Relaxed structures: Fm-3m Rh(111) on P-6m2 WN(0001)

13 cells of Rh(111) on 12 of WN(0001), with [3-41] along [1-100]; the film is strained by +1.9% and +1.9% in the plane and −0.8% along its normal. The learned potential PET-MAD placed the film on the substrate, for up to three pairs of terminations. DFT then relaxed up to 6 Å on each side of the interface, with the rest of the substrate held and the rest of the film rigid, and the same atoms of each slab alone.

The interface (N48Rh78W48), relaxed in r2SCAN+rVV10:
174
Lattice="0 9.855 0 -8.5346 -4.9275 0 0 0 35.84" pbc="T T F"
N -8.528 -3.28 6.545
N -5.683 -3.28 6.545
N -7.106 -0.817 6.545
N -4.261 -0.817 6.545
N -1.416 -0.817 6.545
N -8.528 1.647 6.545
N -5.683 1.647 6.545
N -2.838 1.647 6.545
N -7.106 4.111 6.545
N -4.261 4.111 6.545
N -1.416 4.111 6.545
N -2.838 6.575 6.545
W -8.529 -4.923 7.675
W -7.107 -2.46 7.675
W -4.262 -2.46 7.675
W -8.529 0.004 7.675
W -5.684 0.004 7.675
W -2.84 0.004 7.675
W -7.107 2.468 7.675
W -4.262 2.468 7.675
W -1.417 2.468 7.675
W -5.684 4.932 7.675
W -2.84 4.932 7.675
W -1.417 7.395 7.675
N -8.532 -3.283 9.212
N -5.687 -3.283 9.212
N -7.11 -0.819 9.212
N -4.265 -0.819 9.212
N -1.42 -0.819 9.212
N -8.532 1.645 9.212
N -5.687 1.645 9.212
N -2.842 1.645 9.212
N -7.11 4.109 9.212
N -4.265 4.109 9.212
N -1.42 4.109 9.212
N -2.842 6.572 9.212
W -8.533 -4.925 10.583
W -7.111 -2.462 10.583
W -4.266 -2.462 10.583
W -8.533 0.002 10.583
W -5.688 0.002 10.583
W -2.844 0.002 10.583
W -7.111 2.466 10.583
W -4.266 2.466 10.583
W -1.421 2.466 10.583
W -5.688 4.93 10.583
W -2.844 4.93 10.583
W -1.421 7.393 10.583
N -8.528 -3.283 12.01
N -7.105 -0.822 12.014
N -4.258 -0.828 12.022
N -5.689 1.643 12.011
N -2.838 1.64 12.008
N -7.111 4.105 12.009
N -4.261 4.111 12.009
N -1.415 4.111 12.012
N -5.685 6.569 12.012
N -2.838 6.572 12.01
N -0.001 6.571 12.007
N -1.419 9.029 12.014
W -7.104 -2.463 13.443
W -8.51 0.006 13.473
W -5.671 0.004 13.455
W -2.837 -0.004 13.457
W -0.005 0.004 13.469
W -7.11 2.466 13.462
W -4.257 2.461 13.461
W -1.423 2.466 13.454
W -5.689 4.914 13.455
W -2.835 4.927 13.456
W -4.265 7.374 13.472
W -1.414 7.389 13.474
N -7.075 -0.812 14.829
N -5.681 1.644 14.84
N -2.836 1.644 14.836
N -0.006 1.665 14.832
N -7.154 4.119 14.844
N -4.271 4.103 14.842
N -1.387 4.137 14.847
N -5.696 6.545 14.833
N -2.831 6.554 14.842
N -4.248 -0.861 14.855
N -1.436 -0.821 14.854
N -8.519 1.66 14.851
W -7.106 -2.453 16.297
W -5.608 0.013 16.347
W -2.903 -0.005 16.344
W -7.097 2.537 16.344
W -1.455 2.522 16.343
W -5.726 4.882 16.336
W -2.808 4.859 16.339
W -1.421 7.374 16.335
W -8.386 0.073 16.361
W -0.138 0.096 16.365
W -4.26 2.45 16.363
W -4.273 7.233 16.356
Rh -4.524 -1.607 18.548
Rh -1.749 -1.004 18.459
Rh -3.873 0.927 18.538
Rh -8.471 1.911 18.452
Rh -5.745 2.759 18.539
Rh -3.193 3.485 18.534
Rh -0.681 4.187 18.533
Rh -7.604 4.578 18.519
Rh -2.578 6.301 18.458
Rh -7.127 -2.577 18.64
Rh -6.571 0.086 18.599
Rh -1.185 1.55 18.591
Rh -5.07 5.481 18.606
Rh -1.429 7.317 20.732
Rh -6.041 -1.4 20.775
Rh -3.361 -0.647 20.758
Rh -0.741 0.06 20.764
Rh -8.057 0.484 20.77
Rh -5.409 1.236 20.752
Rh -2.739 1.988 20.755
Rh -0.141 2.755 20.767
Rh -7.362 3.1 20.762
Rh -4.713 3.914 20.752
Rh -2.111 4.699 20.752
Rh -6.671 5.769 20.775
Rh -4.039 6.61 20.765
Rh -8.208 -3.688 22.917
Rh -5.588 -2.917 22.92
Rh -7.574 -1.031 22.92
Rh -4.928 -0.263 22.911
Rh -2.296 0.494 22.913
Rh -6.907 1.613 22.922
Rh -4.278 2.382 22.902
Rh -1.664 3.147 22.908
Rh -6.239 4.267 22.915
Rh -3.624 5.049 22.912
Rh -1.013 5.799 22.928
Rh -2.954 7.706 22.926
Rh -0.331 8.436 22.93
Rh -7.124 -2.546 25.089
Rh -4.498 -1.788 25.089
Rh -1.872 -1.03 25.089
Rh -6.468 0.107 25.089
Rh -3.842 0.865 25.089
Rh -1.216 1.624 25.089
Rh -8.437 2.003 25.089
Rh -5.811 2.761 25.089
Rh -3.185 3.519 25.089
Rh -0.559 4.277 25.089
Rh -7.781 4.656 25.089
Rh -5.155 5.414 25.089
Rh -2.529 6.172 25.089
Rh -6.026 -1.408 27.236
Rh -3.4 -0.65 27.236
Rh -0.773 0.108 27.236
Rh -7.995 0.487 27.236
Rh -5.369 1.245 27.236
Rh -2.743 2.003 27.236
Rh -0.117 2.761 27.236
Rh -7.339 3.14 27.236
Rh -4.713 3.898 27.236
Rh -2.087 4.656 27.236
Rh -6.682 5.793 27.236
Rh -4.056 6.551 27.236
Rh -1.43 7.309 27.236
Rh -8.216 -3.685 29.344
Rh -5.59 -2.927 29.344
Rh -7.559 -1.031 29.344
Rh -4.933 -0.273 29.344
Rh -2.307 0.485 29.344
Rh -6.903 1.622 29.344
Rh -4.277 2.38 29.344
Rh -1.651 3.138 29.344
Rh -6.246 4.275 29.344
Rh -3.62 5.033 29.344
Rh -0.994 5.791 29.344
Rh -2.964 7.686 29.344
Rh -0.338 8.445 29.344

The strained slab of Fm-3m Rh(111) alone (Rh78), relaxed in r2SCAN+rVV10:
78
Lattice="0 9.855 0 -8.5346 -4.9275 0 0 0 24" pbc="T T F"
Rh -7.127 -2.543 6.654
Rh -4.5 -1.784 6.655
Rh -1.874 -1.027 6.654
Rh -6.47 0.11 6.655
Rh -3.843 0.868 6.654
Rh -1.218 1.627 6.654
Rh -8.438 2.006 6.654
Rh -5.812 2.763 6.654
Rh -3.187 3.522 6.654
Rh -0.56 4.28 6.654
Rh -7.783 4.658 6.653
Rh -5.157 5.416 6.654
Rh -2.532 6.175 6.654
Rh -6.035 -1.405 8.762
Rh -3.408 -0.646 8.762
Rh -0.782 0.112 8.762
Rh -8.004 0.492 8.762
Rh -5.378 1.249 8.762
Rh -2.752 2.007 8.762
Rh -0.125 2.765 8.762
Rh -7.346 3.145 8.763
Rh -4.721 3.902 8.763
Rh -2.095 4.661 8.762
Rh -6.691 5.797 8.761
Rh -4.065 6.556 8.762
Rh -1.438 7.314 8.762
Rh -8.223 -3.677 10.906
Rh -5.596 -2.92 10.907
Rh -7.566 -1.024 10.907
Rh -4.939 -0.266 10.906
Rh -2.314 0.493 10.906
Rh -6.908 1.63 10.907
Rh -4.282 2.387 10.907
Rh -1.656 3.146 10.906
Rh -6.251 4.283 10.907
Rh -3.626 5.041 10.906
Rh -1 5.8 10.907
Rh -2.97 7.693 10.906
Rh -0.344 8.453 10.907
Rh -7.129 -2.538 13.092
Rh -4.503 -1.78 13.092
Rh -1.877 -1.022 13.092
Rh -6.472 0.116 13.092
Rh -3.846 0.874 13.092
Rh -1.22 1.632 13.092
Rh -8.442 2.011 13.092
Rh -5.816 2.769 13.092
Rh -3.19 3.527 13.092
Rh -0.564 4.285 13.092
Rh -7.785 4.664 13.092
Rh -5.159 5.422 13.092
Rh -2.533 6.18 13.092
Rh -6.03 -1.4 15.239
Rh -3.404 -0.642 15.239
Rh -0.778 0.116 15.239
Rh -8 0.495 15.239
Rh -5.373 1.253 15.239
Rh -2.748 2.011 15.239
Rh -0.121 2.769 15.239
Rh -7.343 3.148 15.239
Rh -4.717 3.906 15.239
Rh -2.091 4.664 15.239
Rh -6.686 5.801 15.239
Rh -4.061 6.559 15.239
Rh -1.434 7.318 15.239
Rh -8.22 -3.677 17.347
Rh -5.594 -2.918 17.347
Rh -7.564 -1.023 17.347
Rh -4.938 -0.265 17.347
Rh -2.312 0.493 17.347
Rh -6.907 1.63 17.347
Rh -4.281 2.388 17.347
Rh -1.655 3.146 17.347
Rh -6.251 4.283 17.347
Rh -3.625 5.041 17.347
Rh -0.999 5.8 17.347
Rh -2.968 7.695 17.347
Rh -0.342 8.453 17.347
